Relaxed structures: I4/mcm Zr2Ni(101) on P63/mmc MoS2(0001)

4 cells of Zr2Ni(101) on 12 of MoS2(0001), with [010] along [11-20]; the film is strained by −0.7% and −1.6% in the plane and +1.5% along its normal. The learned potential PET-MAD placed the film on the substrate, for up to three pairs of terminations. DFT then relaxed up to 6 Å on each side of the interface, with the rest of the substrate held and the rest of the film rigid, and the same atoms of each slab alone.

The interface (48 Mo, 24 Ni, 96 S and 48 Zr atoms), relaxed in r2SCAN+rVV10:
216
Lattice="-6.3495 0 0 0 -16.4966 0 0 0 48" pbc="T T F"
S -4.763 -15.579 6.871
S -1.589 -15.579 6.871
S -3.176 -12.829 6.871
S -0.001 -12.829 6.871
S -4.763 -10.08 6.871
S -1.589 -10.08 6.871
S -3.176 -7.33 6.871
S -0.001 -7.33 6.871
S -4.763 -4.581 6.871
S -1.589 -4.581 6.871
S -3.176 -1.832 6.871
S -0.001 -1.832 6.871
Mo -3.177 -14.663 8.426
Mo -0.002 -14.663 8.426
Mo -4.764 -11.914 8.426
Mo -1.59 -11.914 8.426
Mo -3.177 -9.164 8.426
Mo -0.002 -9.164 8.426
Mo -4.764 -6.415 8.426
Mo -1.59 -6.415 8.426
Mo -3.177 -3.666 8.426
Mo -0.002 -3.666 8.426
Mo -4.764 -0.916 8.426
Mo -1.59 -0.916 8.426
S -4.764 -15.578 9.982
S -1.589 -15.578 9.982
S -3.177 -12.829 9.982
S -0.002 -12.829 9.982
S -4.764 -10.079 9.982
S -1.589 -10.079 9.982
S -3.177 -7.33 9.982
S -0.002 -7.33 9.982
S -4.764 -4.58 9.982
S -1.589 -4.58 9.982
S -3.177 -1.831 9.982
S -0.002 -1.831 9.982
S -3.175 -14.664 13.032
S 0 -14.664 13.032
S -4.762 -11.914 13.032
S -1.587 -11.914 13.032
S -3.175 -9.165 13.032
S 0 -9.165 13.032
S -4.762 -6.415 13.032
S -1.587 -6.415 13.032
S -3.175 -3.666 13.032
S 0 -3.666 13.032
S -4.762 -0.916 13.032
S -1.587 -0.916 13.032
Mo -4.762 -15.58 14.587
Mo -1.587 -15.58 14.587
Mo -3.175 -12.831 14.587
Mo 0 -12.831 14.587
Mo -4.762 -10.081 14.587
Mo -1.587 -10.081 14.587
Mo -3.175 -7.332 14.587
Mo 0 -7.332 14.587
Mo -4.762 -4.582 14.587
Mo -1.587 -4.582 14.587
Mo -3.175 -1.833 14.587
Mo 0 -1.833 14.587
S -3.175 -14.664 16.143
S 0 -14.664 16.143
S -4.762 -11.914 16.143
S -1.587 -11.914 16.143
S -3.175 -9.165 16.143
S 0 -9.165 16.143
S -4.762 -6.415 16.143
S -1.587 -6.415 16.143
S -3.175 -3.666 16.143
S 0 -3.666 16.143
S -4.762 -0.916 16.143
S -1.587 -0.916 16.143
S -4.762 -15.58 19.233
S -1.587 -15.58 19.233
S -3.175 -12.831 19.233
S 0 -12.831 19.233
S -4.762 -10.081 19.233
S -1.587 -10.081 19.233
S -3.175 -7.332 19.233
S 0 -7.332 19.233
S -4.762 -4.582 19.233
S -1.587 -4.582 19.233
S -3.175 -1.833 19.233
S 0 -1.833 19.233
Mo -3.175 -14.664 20.789
Mo 0 -14.664 20.789
Mo -4.762 -11.914 20.789
Mo -1.587 -11.914 20.789
Mo -3.175 -9.165 20.789
Mo 0 -9.165 20.789
Mo -4.762 -6.415 20.789
Mo -1.587 -6.415 20.789
Mo -3.175 -3.666 20.789
Mo 0 -3.666 20.789
Mo -4.762 -0.916 20.789
Mo -1.587 -0.916 20.789
S -4.762 -15.58 22.344
S -1.587 -15.58 22.344
S -3.175 -12.831 22.344
S 0 -12.831 22.344
S -4.762 -10.081 22.344
S -1.587 -10.081 22.344
S -3.175 -7.332 22.344
S 0 -7.332 22.344
S -4.762 -4.582 22.344
S -1.587 -4.582 22.344
S -3.175 -1.833 22.344
S 0 -1.833 22.344
S -1.601 -11.923 25.335
S -3.179 -14.729 25.447
S -0.02 -14.681 25.423
S -4.78 -11.935 25.368
S -6.327 -9.189 25.355
S -3.141 -9.181 25.363
S -4.744 -6.378 25.402
S -1.585 -6.368 25.394
S -6.298 -3.652 25.513
S -3.171 -3.607 25.517
S -4.801 -0.937 25.545
S -1.626 -0.968 25.579
Mo -3.149 -12.806 26.907
Mo -0.071 -12.798 26.932
Mo -4.731 -10.09 26.898
Mo -1.557 -10.133 26.913
Mo -6.336 -7.358 26.89
Mo -3.175 -7.362 26.922
Mo -4.819 -15.563 27.01
Mo -1.545 -15.578 27.005
Mo -4.691 -4.613 27.017
Mo -1.574 -4.568 27.006
Mo -0.007 -1.859 27.089
Mo -3.256 -1.841 27.116
S -3.147 -14.607 28.536
S -4.765 -11.89 28.51
S -3.136 -9.169 28.539
S -6.255 -9.142 28.536
S -1.571 -6.487 28.503
S -0.01 -14.553 28.632
S -1.636 -11.932 28.578
S -4.776 -6.661 28.621
S -6.304 -3.789 28.652
S -3.073 -3.732 28.786
S -4.889 -0.786 28.8
S -1.698 -0.815 28.848
Zr -4.687 -13.728 30.403
Zr -1.456 -9.767 30.387
Zr -4.691 -4.945 30.377
Zr -0.178 -1.976 30.405
Zr -3.397 -1.827 30.544
Zr -4.559 -10.346 30.631
Ni -5.299 -7.663 30.64
Zr -1.514 -15.118 30.669
Ni -2.26 -12.217 30.727
Ni -5.225 -16.226 30.893
Ni -2.035 -3.971 30.903
Zr -1.231 -6.444 31.153
Zr -0.206 -12.074 32.345
Zr -3.366 -7.99 32.462
Zr -3.386 -16.126 32.674
Ni -5.593 -14.517 32.721
Ni -2.353 -10.478 32.717
Zr -0.083 -3.897 32.704
Ni -5.384 -6.257 32.755
Ni -2.135 -2.139 32.783
Zr -3.389 -12.91 32.987
Zr -0.133 -8.835 32.988
Zr -0.177 -0.489 33.139
Zr -3.207 -4.716 33.155
Zr -1.254 -14.528 34.471
Zr -4.431 -10.426 34.451
Zr -1.21 -6.397 34.515
Zr -4.343 -2.164 34.49
Ni -5.454 -12.914 34.778
Ni -2.244 -8.872 34.805
Ni -5.372 -4.704 34.88
Ni -2.234 -0.571 34.889
Zr -4.456 -15.431 35.247
Zr -1.242 -11.332 35.16
Zr -4.396 -7.221 35.194
Zr -1.233 -3.087 35.284
Zr -3.287 -12.983 36.549
Zr -0.112 -8.859 36.549
Zr -3.287 -4.735 36.549
Zr -0.112 -0.611 36.549
Ni -2.253 -15.487 36.891
Ni -5.428 -11.363 36.891
Ni -2.253 -7.239 36.891
Ni -5.428 -3.114 36.891
Zr -0.112 -13.858 37.272
Zr -3.287 -9.734 37.272
Zr -0.112 -5.61 37.272
Zr -3.287 -1.486 37.272
Zr -4.387 -15.508 38.642
Zr -1.212 -11.384 38.642
Zr -4.387 -7.26 38.642
Zr -1.212 -3.136 38.642
Ni -2.246 -13.926 38.983
Ni -5.421 -9.802 38.983
Ni -2.246 -5.678 38.983
Ni -5.421 -1.553 38.983
Zr -1.211 -16.383 39.317
Zr -4.386 -12.259 39.317
Zr -1.211 -8.135 39.317
Zr -4.386 -4.011 39.317
Zr -0.107 -13.838 40.637
Zr -3.282 -9.714 40.637
Zr -0.107 -5.59 40.637
Zr -3.282 -1.466 40.637
Ni -5.331 -16.304 40.924
Ni -2.156 -12.18 40.924
Ni -5.331 -8.056 40.924
Ni -2.156 -3.932 40.924
Zr -3.212 -14.617 41.252
Zr -0.037 -10.493 41.252
Zr -3.212 -6.369 41.252
Zr -0.037 -2.244 41.252

The strained slab of I4/mcm Zr2Ni(101) alone (24 Ni and 48 Zr atoms), relaxed in r2SCAN+rVV10:
72
Lattice="-6.3495 0 0 0 -16.4966 0 0 0 24" pbc="T T F"
Zr -4.51 -13.908 6.58
Zr -1.335 -9.784 6.58
Zr -4.511 -5.66 6.58
Zr -1.335 -1.536 6.58
Ni -5.56 -16.264 6.938
Ni -2.385 -12.14 6.938
Ni -5.56 -8.016 6.938
Ni -2.385 -3.892 6.938
Zr -1.27 -14.61 7.223
Zr -4.445 -10.486 7.223
Zr -1.27 -6.362 7.223
Zr -4.445 -2.238 7.223
Zr -3.326 -16.197 8.566
Zr -0.151 -12.072 8.567
Zr -3.326 -7.948 8.567
Zr -0.152 -3.824 8.567
Ni -5.475 -14.528 8.875
Ni -2.3 -10.404 8.875
Ni -5.475 -6.28 8.875
Ni -2.3 -2.156 8.875
Zr -3.34 -12.932 9.222
Zr -0.166 -8.807 9.222
Zr -3.341 -4.683 9.222
Zr -0.166 -0.559 9.222
Zr -1.23 -14.56 10.609
Zr -4.405 -10.436 10.609
Zr -1.23 -6.312 10.609
Zr -4.405 -2.188 10.609
Ni -5.443 -12.952 10.975
Ni -2.268 -8.828 10.975
Ni -5.443 -4.704 10.975
Ni -2.268 -0.579 10.975
Zr -4.418 -15.453 11.336
Zr -1.243 -11.329 11.336
Zr -4.418 -7.204 11.336
Zr -1.243 -3.08 11.336
Zr -3.308 -12.992 12.674
Zr -0.133 -8.868 12.674
Zr -3.308 -4.744 12.674
Zr -0.133 -0.62 12.674
Ni -2.273 -15.495 13.016
Ni -5.448 -11.371 13.016
Ni -2.273 -7.247 13.016
Ni -5.448 -3.123 13.016
Zr -0.132 -13.867 13.398
Zr -3.307 -9.743 13.398
Zr -0.132 -5.619 13.398
Zr -3.307 -1.494 13.398
Zr -4.408 -15.517 14.768
Zr -1.233 -11.393 14.768
Zr -4.408 -7.269 14.768
Zr -1.233 -3.144 14.768
Ni -2.266 -13.935 15.109
Ni -5.441 -9.81 15.109
Ni -2.267 -5.686 15.109
Ni -5.441 -1.562 15.109
Zr -1.231 -16.392 15.443
Zr -4.406 -12.268 15.443
Zr -1.231 -8.144 15.443
Zr -4.406 -4.02 15.443
Zr -0.127 -13.847 16.762
Zr -3.302 -9.723 16.762
Zr -0.127 -5.598 16.762
Zr -3.302 -1.474 16.762
Ni -5.351 -16.313 17.05
Ni -2.176 -12.189 17.05
Ni -5.351 -8.065 17.05
Ni -2.176 -3.94 17.05
Zr -3.232 -14.626 17.378
Zr -0.057 -10.502 17.378
Zr -3.232 -6.377 17.378
Zr -0.057 -2.253 17.378
